Relaxed structures from a DFT study of Ti on Ni's site at the antiphase boundary on (110) in NiAl (Pm-3m)

They can include metastable forms and reference structures, such as a clean host or a free molecule. Learned potentials proposed many of the starting structures, and made any amorphous part.

A guest at one site (Al72Ni71Ti), relaxed in r2SCAN:
144
Lattice="0 8.1003 0 -8.5917 0 0 -1.4319 -2.842 24.3886" pbc="T T T"
Al -7.165 0.417 0.945
Al -4.3 0.416 0.945
Al -1.438 0.416 0.944
Ni -5.732 2.442 0.949
Ni -5.733 6.492 0.949
Ni -8.598 2.438 0.951
Ni -2.869 2.442 0.952
Al -7.165 4.465 0.951
Al -4.301 4.466 0.954
Al -1.437 4.465 0.951
Ni -8.597 6.491 0.951
Ni -2.869 6.491 0.951
Ni -8.597 0.404 2.962
Ni -5.733 0.4 2.961
Ni -2.871 0.402 2.963
Al -7.165 2.428 2.97
Al -4.302 2.429 2.97
Al -1.437 2.429 2.97
Ni -8.597 4.452 2.976
Ni -5.739 4.451 2.977
Ni -2.864 4.453 2.977
Al -7.167 6.479 2.968
Al -4.301 6.477 2.967
Al -1.435 6.479 2.968
Al -7.164 0.399 4.985
Al -4.302 0.398 4.982
Al -1.439 0.399 4.985
Ni -8.597 2.424 4.987
Ni -5.736 2.424 4.99
Ni -2.868 2.424 4.988
Al -7.17 4.449 5.004
Al -4.302 4.448 4.992
Al -1.433 4.449 5.003
Ni -8.598 6.477 4.987
Ni -5.74 6.471 4.979
Ni -2.864 6.471 4.979
Ni -8.598 0.396 6.995
Ni -5.73 0.399 7.002
Ni -2.875 0.398 7.001
Al -7.164 2.42 7.012
Al -4.302 2.417 7.011
Al -1.44 2.42 7.012
Ni -2.878 4.449 7.018
Ni -5.726 4.451 7.018
Al -7.172 6.461 7.011
Al -4.302 6.471 6.991
Al -1.431 6.46 7.011
Ni -8.598 4.44 7.055
Al -7.133 0.369 8.988
Al -1.472 0.37 8.985
Ni -5.723 2.392 9.045
Ni -2.883 2.393 9.044
Al -7.155 4.407 9.044
Al -4.302 4.41 9.044
Al -1.448 4.406 9.045
Ni -5.712 6.437 9.006
Ni -2.889 6.436 9.007
Al -4.302 0.365 9.051
Ni -8.597 2.372 9.055
Ni -8.599 6.452 9.093
Al -4.302 2.345 11.041
Al -7.159 2.468 11.046
Al -1.445 2.47 11.044
Al -7.039 6.296 11.019
Al -1.565 6.292 11.02
Al -4.302 6.454 11.025
Ni -5.785 0.356 11.074
Ni -2.817 0.355 11.071
Ni -8.595 4.443 11.06
Ni -5.669 4.377 11.082
Ni -2.935 4.377 11.083
Ti -8.601 0.226 11.232
Ni -7.184 -0.37 13.193
Ni -1.416 -0.373 13.194
Ni -4.3 -0.343 13.184
Al -5.768 1.653 13.238
Al -2.829 1.651 13.236
Ni -4.3 3.637 13.216
Ni -7.131 3.756 13.208
Ni -1.469 3.755 13.208
Al -8.595 5.736 13.22
Al -8.594 1.789 13.335
Al -5.693 5.711 13.258
Al -2.906 5.711 13.259
Al -8.596 -0.343 15.215
Al -5.723 -0.343 15.221
Al -2.875 -0.344 15.221
Ni -4.297 1.674 15.215
Al -8.595 3.729 15.223
Al -5.728 3.7 15.226
Al -2.871 3.701 15.226
Ni -7.146 5.737 15.239
Ni -4.301 5.728 15.246
Ni -1.451 5.737 15.24
Ni -7.15 1.691 15.266
Ni -1.45 1.691 15.266
Ni -7.163 -0.367 17.236
Ni -4.299 -0.369 17.243
Ni -1.435 -0.367 17.237
Al -8.595 1.67 17.261
Al -5.724 1.661 17.263
Al -2.875 1.661 17.264
Ni -7.157 3.697 17.252
Ni -4.299 3.68 17.256
Ni -1.441 3.697 17.252
Al -8.596 5.715 17.252
Al -5.729 5.714 17.263
Al -2.87 5.714 17.262
Al -8.595 -0.372 19.268
Al -5.732 -0.372 19.27
Al -2.867 -0.372 19.27
Ni -7.164 1.652 19.279
Ni -4.3 1.653 19.288
Ni -1.435 1.651 19.278
Al -8.596 3.676 19.275
Al -5.733 3.677 19.277
Al -2.867 3.676 19.276
Ni -7.166 5.699 19.275
Ni -4.299 5.704 19.283
Ni -1.434 5.699 19.275
Al -8.596 -2.405 21.295
Al -5.733 -2.404 21.295
Al -2.868 -2.403 21.296
Ni -7.167 -0.383 21.293
Ni -4.3 -0.376 21.294
Ni -1.434 -0.382 21.292
Al -8.597 1.645 21.298
Al -5.735 1.645 21.299
Al -2.865 1.645 21.299
Ni -7.166 3.671 21.301
Ni -4.3 3.673 21.294
Ni -1.435 3.672 21.3
Ni -7.164 -2.412 23.312
Ni -4.301 -2.415 23.312
Ni -1.436 -2.412 23.312
Al -8.597 -0.387 23.316
Al -5.732 -0.388 23.316
Al -2.868 -0.388 23.316
Ni -7.164 1.64 23.319
Ni -4.301 1.636 23.316
Ni -1.437 1.639 23.321
Al -8.597 3.661 23.318
Al -5.731 3.662 23.317
Al -2.869 3.661 23.318

A guest at one site (Al72Ni71Ti, net moment 1.6 μB), relaxed in r2SCAN:
144
Lattice="0 8.1003 0 -8.5917 0 0 -1.4319 -2.842 24.3886" pbc="T T T"
Al -7.165 0.423 0.944
Al -4.301 0.422 0.941
Al -1.437 0.422 0.944
Ni -8.597 2.448 0.927
Ni -5.735 2.45 0.927
Ni -2.868 2.451 0.929
Al -7.166 4.476 0.942
Al -4.302 4.477 0.939
Al -1.435 4.477 0.942
Ni -8.597 6.499 0.956
Ni -5.738 6.499 0.956
Ni -2.866 6.5 0.955
Al -7.165 2.453 2.947
Al -4.301 2.451 2.933
Al -1.436 2.453 2.947
Ni -8.597 0.431 2.963
Ni -5.736 0.424 2.962
Ni -2.868 0.424 2.961
Ni -8.597 4.478 2.962
Ni -5.734 4.478 2.956
Ni -2.868 4.478 2.956
Al -7.169 6.504 2.98
Al -4.301 6.504 2.971
Al -1.433 6.504 2.979
Ni -8.596 2.461 4.948
Ni -5.713 2.46 4.936
Ni -2.891 2.459 4.936
Al -7.166 0.428 4.986
Al -4.302 0.433 4.988
Al -1.437 0.428 4.986
Al -7.164 4.495 4.983
Al -4.302 4.49 4.977
Al -1.439 4.495 4.983
Ni -8.598 6.511 5.04
Ni -5.728 6.514 4.999
Ni -2.874 6.514 4.999
Al -7.084 2.476 6.9
Al -1.519 2.476 6.897
Ni -5.73 0.442 7.022
Ni -2.874 0.442 7.021
Al -4.301 2.462 6.998
Ni -5.707 4.509 7.009
Ni -2.898 4.51 7.009
Al -7.161 6.509 7.022
Al -4.302 6.523 7.019
Al -1.441 6.509 7.023
Ni -8.598 0.47 7.052
Ni -8.597 4.46 7.052
Ti -8.598 2.41 8.99
Ni -5.737 2.425 9.044
Ni -2.865 2.426 9.043
Al -7.091 0.31 9.087
Al -1.512 0.309 9.085
Al -4.301 0.409 9.07
Al -4.301 4.442 9.065
Al -7.1 4.53 9.066
Al -1.501 4.531 9.066
Ni -8.596 6.476 9.055
Ni -5.695 6.471 9.069
Ni -2.909 6.471 9.068
Al -4.301 2.419 11.048
Ni -8.598 0.424 11.058
Ni -5.705 0.374 11.11
Ni -2.893 0.374 11.11
Al -7.117 2.42 11.122
Al -1.485 2.421 11.121
Ni -8.594 4.414 11.053
Ni -5.722 4.45 11.095
Ni -2.88 4.45 11.095
Al -7.174 6.471 11.067
Al -4.301 6.464 11.067
Al -1.428 6.47 11.066
Ni -7.171 -0.382 13.215
Ni -4.302 -0.4 13.229
Ni -1.428 -0.384 13.216
Ni -7.154 3.666 13.231
Ni -4.299 3.663 13.215
Ni -1.447 3.666 13.231
Al -8.595 5.675 13.241
Al -8.596 1.633 13.264
Al -5.722 1.625 13.267
Al -2.877 1.623 13.267
Al -5.733 5.685 13.254
Al -2.866 5.686 13.253
Al -8.596 -0.394 15.22
Al -5.734 -0.396 15.224
Al -2.866 -0.395 15.223
Ni -7.162 1.632 15.243
Ni -4.3 1.632 15.241
Ni -1.438 1.632 15.243
Al -8.596 3.658 15.224
Al -5.73 3.658 15.226
Al -2.871 3.658 15.226
Ni -7.166 5.685 15.23
Ni -4.299 5.681 15.237
Ni -1.434 5.686 15.231
Ni -7.165 -0.425 17.243
Ni -4.299 -0.419 17.243
Ni -1.435 -0.425 17.243
Ni -7.164 3.626 17.246
Ni -4.3 3.631 17.247
Ni -1.435 3.626 17.245
Al -8.596 1.61 17.259
Al -5.732 1.61 17.261
Al -2.868 1.611 17.261
Al -8.595 5.658 17.256
Al -5.734 5.66 17.256
Al -2.867 5.66 17.255
Al -8.596 -0.409 19.267
Al -5.732 -0.408 19.266
Al -2.869 -0.407 19.267
Ni -7.166 1.615 19.279
Ni -4.3 1.619 19.279
Ni -1.435 1.615 19.277
Al -8.597 3.643 19.271
Al -5.734 3.642 19.27
Al -2.866 3.643 19.271
Ni -7.164 5.668 19.278
Ni -4.3 5.667 19.275
Ni -1.437 5.669 19.276
Al -8.597 -2.423 21.292
Al -5.732 -2.423 21.292
Al -2.868 -2.423 21.292
Ni -7.164 -0.394 21.285
Ni -4.302 -0.397 21.286
Ni -1.437 -0.394 21.285
Al -8.598 1.63 21.292
Al -5.733 1.628 21.292
Al -2.868 1.629 21.292
Ni -7.164 3.657 21.294
Ni -4.301 3.653 21.293
Ni -1.437 3.657 21.297
Ni -7.165 -2.42 23.31
Ni -4.3 -2.42 23.309
Ni -1.437 -2.42 23.312
Al -8.597 -0.395 23.303
Al -5.732 -0.396 23.304
Al -2.869 -0.396 23.303
Ni -7.165 1.629 23.307
Ni -4.301 1.63 23.31
Ni -1.437 1.626 23.31
Al -8.597 3.655 23.316
Al -5.733 3.655 23.318
Al -2.868 3.655 23.316

A guest at one site (Al72Ni71Ti, net moment 1.4 μB), relaxed in r2SCAN:
144
Lattice="0 8.1003 0 -8.5917 0 0 -1.4319 -2.842 24.3886" pbc="T T T"
Al -7.162 0.421 0.927
Al -4.3 0.421 0.92
Al -1.439 0.422 0.928
Ni -8.597 2.442 0.934
Ni -5.736 2.449 0.936
Ni -2.865 2.45 0.935
Al -4.301 4.473 0.941
Ni -8.597 6.5 0.937
Ni -5.736 6.495 0.938
Ni -2.865 6.495 0.938
Al -7.171 4.472 0.952
Al -1.431 4.472 0.952
Ni -8.596 0.423 2.931
Ni -5.72 0.423 2.937
Ni -2.88 0.422 2.939
Al -4.3 2.45 2.948
Al -7.168 2.455 2.957
Al -1.434 2.455 2.958
Ni -8.597 4.475 3.013
Ni -5.728 4.473 2.969
Ni -2.873 4.471 2.969
Al -7.167 6.493 2.96
Al -4.301 6.497 2.951
Al -1.434 6.492 2.961
Al -7.107 0.428 4.908
Al -1.495 0.428 4.909
Al -4.301 0.426 4.989
Ni -8.597 2.426 5.019
Ni -5.714 2.459 4.968
Ni -2.889 2.459 4.969
Al -7.159 4.478 4.994
Al -4.301 4.478 4.99
Al -1.442 4.478 4.994
Ni -8.597 6.531 5.025
Ni -5.715 6.495 4.975
Ni -2.886 6.495 4.975
Ni -5.744 0.433 7.038
Ni -2.86 0.433 7.038
Al -4.301 2.439 7.022
Al -7.097 2.543 7.017
Al -1.505 2.54 7.017
Ni -8.598 4.485 7.035
Ni -5.687 4.481 7.038
Ni -2.914 4.481 7.036
Al -7.092 6.412 7.028
Al -1.509 6.415 7.028
Al -4.301 6.514 7.025
Ti -8.593 0.426 7.058
Ni -8.596 2.39 9.035
Ni -8.597 6.506 9.039
Al -4.301 0.4 9.085
Ni -5.723 2.43 9.069
Ni -2.881 2.43 9.07
Al -7.163 4.45 9.077
Al -4.3 4.443 9.082
Al -1.439 4.45 9.077
Ni -5.711 6.462 9.08
Ni -2.891 6.464 9.079
Al -7.087 0.393 9.181
Al -1.514 0.393 9.176
Ni -8.597 0.396 11.113
Ni -5.714 0.385 11.128
Ni -2.888 0.384 11.127
Al -7.17 2.434 11.056
Al -4.301 2.423 11.061
Al -1.433 2.433 11.056
Ni -5.728 4.44 11.085
Ni -2.873 4.439 11.085
Ni -8.597 4.454 11.055
Al -7.165 6.462 11.059
Al -4.301 6.465 11.064
Al -1.437 6.463 11.059
Ni -7.166 -0.385 13.216
Ni -4.301 -0.383 13.22
Ni -1.437 -0.385 13.217
Ni -7.167 3.679 13.202
Ni -4.302 3.67 13.213
Ni -1.434 3.679 13.201
Al -8.597 5.688 13.245
Al -5.732 5.689 13.249
Al -2.869 5.689 13.248
Al -8.597 1.641 13.251
Al -5.734 1.643 13.256
Al -2.866 1.643 13.255
Al -8.597 -0.389 15.217
Al -5.733 -0.387 15.219
Al -2.868 -0.386 15.219
Ni -7.167 1.636 15.232
Ni -4.301 1.641 15.234
Ni -1.433 1.636 15.231
Al -8.596 3.662 15.213
Al -5.736 3.663 15.213
Al -2.866 3.662 15.212
Ni -7.166 5.686 15.229
Ni -4.3 5.69 15.229
Ni -1.437 5.687 15.229
Ni -7.165 -0.417 17.24
Ni -4.3 -0.412 17.24
Ni -1.435 -0.419 17.238
Ni -7.164 3.636 17.237
Ni -4.3 3.637 17.232
Ni -1.437 3.636 17.236
Al -8.596 5.665 17.249
Al -5.732 5.667 17.247
Al -2.869 5.668 17.25
Al -8.597 1.617 17.253
Al -5.734 1.617 17.252
Al -2.867 1.617 17.252
Al -8.597 -0.401 19.263
Al -5.732 -0.402 19.263
Al -2.868 -0.402 19.263
Ni -7.163 1.625 19.274
Ni -4.3 1.622 19.274
Ni -1.437 1.624 19.275
Al -8.597 3.648 19.262
Al -5.732 3.647 19.261
Al -2.868 3.647 19.262
Ni -7.163 5.675 19.267
Ni -4.302 5.672 19.268
Ni -1.437 5.675 19.267
Al -8.596 -2.42 21.28
Al -5.732 -2.421 21.282
Al -2.87 -2.421 21.281
Ni -7.164 -0.393 21.284
Ni -4.301 -0.393 21.287
Ni -1.438 -0.395 21.287
Al -8.598 1.63 21.289
Al -5.733 1.63 21.292
Al -2.868 1.63 21.289
Ni -7.165 3.656 21.284
Ni -4.301 3.656 21.284
Ni -1.437 3.659 21.288
Ni -7.165 -2.421 23.292
Ni -4.3 -2.42 23.294
Ni -1.437 -2.422 23.292
Al -8.597 -0.395 23.305
Al -5.733 -0.394 23.306
Al -2.868 -0.395 23.306
Ni -7.169 1.628 23.312
Ni -4.297 1.63 23.311
Ni -1.436 1.628 23.312
Al -8.596 3.653 23.307
Al -5.733 3.654 23.306
Al -2.869 3.653 23.306

A guest at one site (Al72Ni71Ti, net moment 1.5 μB), relaxed in r2SCAN:
144
Lattice="0 8.1003 0 -8.5917 0 0 -1.4319 -2.842 24.3886" pbc="T T T"
Al -7.1 0.413 0.845
Al -1.503 0.414 0.844
Al -4.301 0.415 0.933
Ni -5.718 2.447 0.934
Ni -2.886 2.448 0.934
Al -7.161 4.465 0.942
Al -4.301 4.464 0.936
Al -1.441 4.465 0.942
Ni -5.714 6.482 0.929
Ni -2.888 6.482 0.928
Ni -8.597 2.412 0.976
Ni -8.597 6.516 0.969
Ti -8.596 0.417 2.975
Ni -5.741 0.415 2.982
Ni -2.862 0.415 2.981
Al -4.301 2.43 2.98
Al -7.095 2.53 2.984
Al -1.507 2.529 2.982
Ni -8.597 4.465 2.98
Ni -5.688 4.466 2.981
Ni -2.914 4.466 2.98
Al -7.096 6.403 2.975
Al -1.506 6.403 2.974
Al -4.301 6.504 2.977
Al -4.301 0.425 5.03
Ni -8.597 2.426 4.984
Ni -5.714 2.459 5.028
Ni -2.889 2.458 5.027
Al -7.161 4.475 5.019
Al -4.301 4.478 5.026
Al -1.442 4.475 5.019
Ni -8.597 6.525 4.978
Ni -5.718 6.494 5.02
Ni -2.883 6.495 5.019
Al -7.105 0.428 5.115
Al -1.497 0.428 5.113
Al -7.166 2.462 7.047
Al -1.436 2.462 7.047
Ni -8.598 4.485 7.002
Ni -5.726 4.488 7.048
Ni -2.877 4.487 7.048
Al -7.166 6.497 7.044
Al -4.301 6.504 7.05
Al -1.436 6.497 7.044
Ni -8.599 0.435 7.093
Ni -5.721 0.437 7.087
Ni -2.882 0.436 7.088
Al -4.301 2.457 7.055
Al -7.164 0.406 9.095
Al -4.301 0.406 9.102
Al -1.439 0.406 9.095
Ni -8.597 2.427 9.071
Ni -5.736 2.432 9.073
Ni -2.865 2.432 9.073
Al -7.17 4.456 9.066
Al -4.301 4.456 9.078
Al -1.431 4.457 9.066
Ni -8.596 6.485 9.066
Ni -5.736 6.479 9.069
Ni -2.867 6.48 9.068
Al -7.167 6.478 11.047
Al -4.3 6.477 11.048
Al -1.435 6.478 11.047
Ni -8.596 0.397 11.098
Ni -5.732 0.396 11.097
Ni -2.868 0.397 11.098
Al -7.166 2.43 11.051
Al -4.301 2.431 11.051
Al -1.436 2.431 11.052
Ni -8.596 4.448 11.077
Ni -5.737 4.449 11.076
Ni -2.864 4.449 11.076
Ni -7.167 -0.379 13.207
Ni -4.301 -0.377 13.206
Ni -1.434 -0.379 13.205
Al -8.596 1.645 13.243
Al -5.732 1.643 13.242
Al -2.867 1.643 13.243
Ni -7.163 3.676 13.202
Ni -4.3 3.678 13.198
Ni -1.438 3.677 13.201
Al -8.596 5.692 13.235
Al -5.732 5.694 13.234
Al -2.868 5.694 13.235
Al -8.597 -0.382 15.207
Al -5.732 -0.383 15.206
Al -2.867 -0.383 15.206
Ni -7.163 1.644 15.224
Ni -4.299 1.64 15.224
Ni -1.436 1.644 15.226
Al -8.596 3.666 15.204
Al -5.732 3.666 15.204
Al -2.868 3.666 15.204
Ni -7.163 5.693 15.215
Ni -4.301 5.69 15.215
Ni -1.436 5.693 15.214
Ni -7.163 -0.415 17.227
Ni -4.3 -0.414 17.229
Ni -1.436 -0.417 17.23
Al -8.597 1.617 17.244
Al -5.733 1.618 17.246
Al -2.868 1.617 17.244
Ni -7.164 3.636 17.226
Ni -4.3 3.636 17.225
Ni -1.436 3.638 17.228
Al -8.596 5.668 17.233
Al -5.732 5.667 17.234
Al -2.869 5.667 17.233
Al -5.732 3.645 19.25
Ni -7.165 5.67 19.246
Ni -4.3 5.672 19.247
Ni -1.437 5.671 19.245
Al -8.597 -0.403 19.253
Al -5.733 -0.402 19.251
Al -2.868 -0.403 19.253
Ni -7.169 1.621 19.27
Ni -4.296 1.622 19.269
Ni -1.436 1.621 19.271
Al -8.597 3.645 19.251
Al -2.868 3.645 19.251
Al -8.595 -2.424 21.263
Al -5.733 -2.424 21.254
Al -2.87 -2.424 21.263
Ni -7.167 -0.395 21.272
Ni -4.298 -0.395 21.271
Ni -1.437 -0.401 21.274
Al -8.602 1.626 21.292
Al -5.733 1.626 21.28
Al -2.864 1.626 21.291
Ni -7.168 3.651 21.269
Ni -4.298 3.651 21.269
Ni -1.437 3.656 21.27
Ni -7.15 -2.427 23.264
Ni -4.315 -2.428 23.265
Ni -1.436 -2.428 23.263
Al -8.598 -0.395 23.297
Al -5.733 -0.4 23.292
Al -2.868 -0.395 23.298
Ni -7.159 1.623 23.306
Ni -4.306 1.622 23.306
Ni -1.437 1.622 23.349
Al -8.598 3.641 23.294
Al -5.733 3.647 23.288
Al -2.868 3.641 23.295

A guest at one site (Al72Ni71Ti, net moment 1.5 μB), relaxed in r2SCAN:
144
Lattice="0 8.1003 0 -8.5917 0 0 -1.4319 -2.842 24.3886" pbc="T T T"
Ti -8.597 2.438 0.949
Al -7.095 0.327 0.955
Al -1.508 0.326 0.955
Al -4.301 0.426 0.954
Ni -5.74 2.44 0.956
Ni -2.863 2.44 0.954
Al -4.301 4.454 0.953
Al -7.095 4.552 0.955
Al -1.506 4.552 0.954
Ni -8.597 6.49 0.955
Ni -5.688 6.49 0.959
Ni -2.914 6.49 0.957
Ni -8.597 0.44 2.962
Ni -5.715 0.405 3.006
Ni -2.885 0.405 3.007
Al -4.301 2.439 2.999
Ni -8.597 4.436 2.963
Ni -5.715 4.47 3.005
Ni -2.887 4.47 3.005
Al -7.161 6.489 2.991
Al -4.3 6.49 2.997
Al -1.441 6.489 2.99
Al -7.102 2.44 3.084
Al -1.499 2.44 3.083
Al -7.167 0.414 5.028
Al -4.301 0.42 5.036
Al -1.435 0.414 5.029
Ni -5.719 2.447 5.046
Ni -2.883 2.445 5.047
Al -7.166 4.478 5.028
Al -4.301 4.473 5.036
Al -1.436 4.478 5.028
Ni -8.597 6.495 4.967
Ni -5.727 6.497 5.01
Ni -2.874 6.496 5.01
Ni -8.597 2.447 5.051
Al -7.17 6.502 7.027
Al -4.301 6.502 7.038
Al -1.431 6.502 7.027
Ni -8.597 0.437 7.057
Ni -5.737 0.431 7.06
Ni -2.866 0.431 7.058
Al -7.163 2.452 7.052
Al -4.301 2.452 7.061
Al -1.439 2.452 7.052
Ni -8.597 4.48 7.057
Ni -5.736 4.486 7.058
Ni -2.866 4.486 7.058
Al -7.166 0.405 9.076
Al -4.3 0.406 9.077
Al -1.436 0.406 9.077
Ni -8.597 2.432 9.073
Ni -5.734 2.43 9.072
Ni -2.867 2.431 9.074
Al -7.166 4.458 9.077
Al -4.3 4.457 9.078
Al -1.436 4.458 9.077
Ni -8.598 6.482 9.054
Ni -5.737 6.481 9.056
Ni -2.865 6.482 9.055
Al -7.164 2.431 11.049
Al -4.301 2.431 11.048
Al -1.437 2.43 11.05
Al -7.166 6.48 11.041
Al -4.301 6.48 11.038
Al -1.435 6.481 11.041
Ni -8.596 0.403 11.077
Ni -5.733 0.399 11.077
Ni -2.869 0.4 11.079
Ni -8.597 4.448 11.08
Ni -5.732 4.45 11.08
Ni -2.867 4.449 11.081
Ni -7.166 -0.373 13.192
Ni -4.301 -0.375 13.192
Ni -1.435 -0.373 13.192
Al -8.596 1.646 13.235
Al -5.731 1.645 13.234
Al -2.869 1.645 13.235
Ni -7.163 3.676 13.2
Ni -4.301 3.676 13.201
Ni -1.437 3.675 13.203
Al -8.596 5.693 13.231
Al -5.732 5.695 13.23
Al -2.868 5.694 13.231
Al -8.596 -0.383 15.192
Al -5.732 -0.384 15.193
Al -2.868 -0.383 15.192
Ni -7.163 1.642 15.214
Ni -4.3 1.642 15.217
Ni -1.437 1.639 15.217
Al -8.597 3.667 15.203
Al -5.733 3.667 15.206
Al -2.868 3.667 15.203
Ni -7.164 5.692 15.213
Ni -4.3 5.693 15.213
Ni -1.436 5.695 15.214
Ni -7.165 -0.413 17.207
Ni -4.299 -0.412 17.208
Ni -1.436 -0.413 17.207
Al -8.597 1.62 17.235
Al -5.733 1.62 17.234
Al -2.868 1.62 17.235
Ni -7.169 3.637 17.231
Ni -4.296 3.638 17.23
Ni -1.436 3.637 17.232
Al -8.597 5.667 17.234
Al -5.733 5.667 17.233
Al -2.868 5.667 17.234
Al -8.594 -0.403 19.234
Al -5.733 -0.404 19.225
Al -2.871 -0.403 19.234
Ni -7.167 1.624 19.252
Ni -4.298 1.624 19.251
Ni -1.437 1.619 19.253
Al -8.601 3.647 19.262
Al -5.733 3.648 19.251
Al -2.864 3.647 19.261
Ni -7.168 5.67 19.251
Ni -4.298 5.67 19.251
Ni -1.437 5.676 19.252
Ni -7.15 -0.395 21.24
Ni -4.316 -0.395 21.241
Ni -1.436 -0.396 21.239
Al -8.598 -2.429 21.271
Al -5.733 -2.424 21.265
Al -2.868 -2.43 21.271
Al -8.598 1.634 21.271
Al -5.733 1.63 21.265
Al -2.868 1.634 21.272
Ni -7.16 3.655 21.282
Ni -4.305 3.654 21.282
Ni -1.437 3.655 21.324
Al -8.531 -0.399 23.208
Al -2.935 -0.399 23.207
Ni -7.148 -2.432 23.29
Ni -4.317 -2.432 23.29
Ni -1.437 -2.398 23.332
Al -5.733 -0.4 23.296
Ni -7.147 1.632 23.289
Ni -4.32 1.634 23.289
Ni -1.437 1.597 23.334
Al -8.592 3.65 23.306
Al -5.733 3.651 23.301
Al -2.874 3.65 23.307
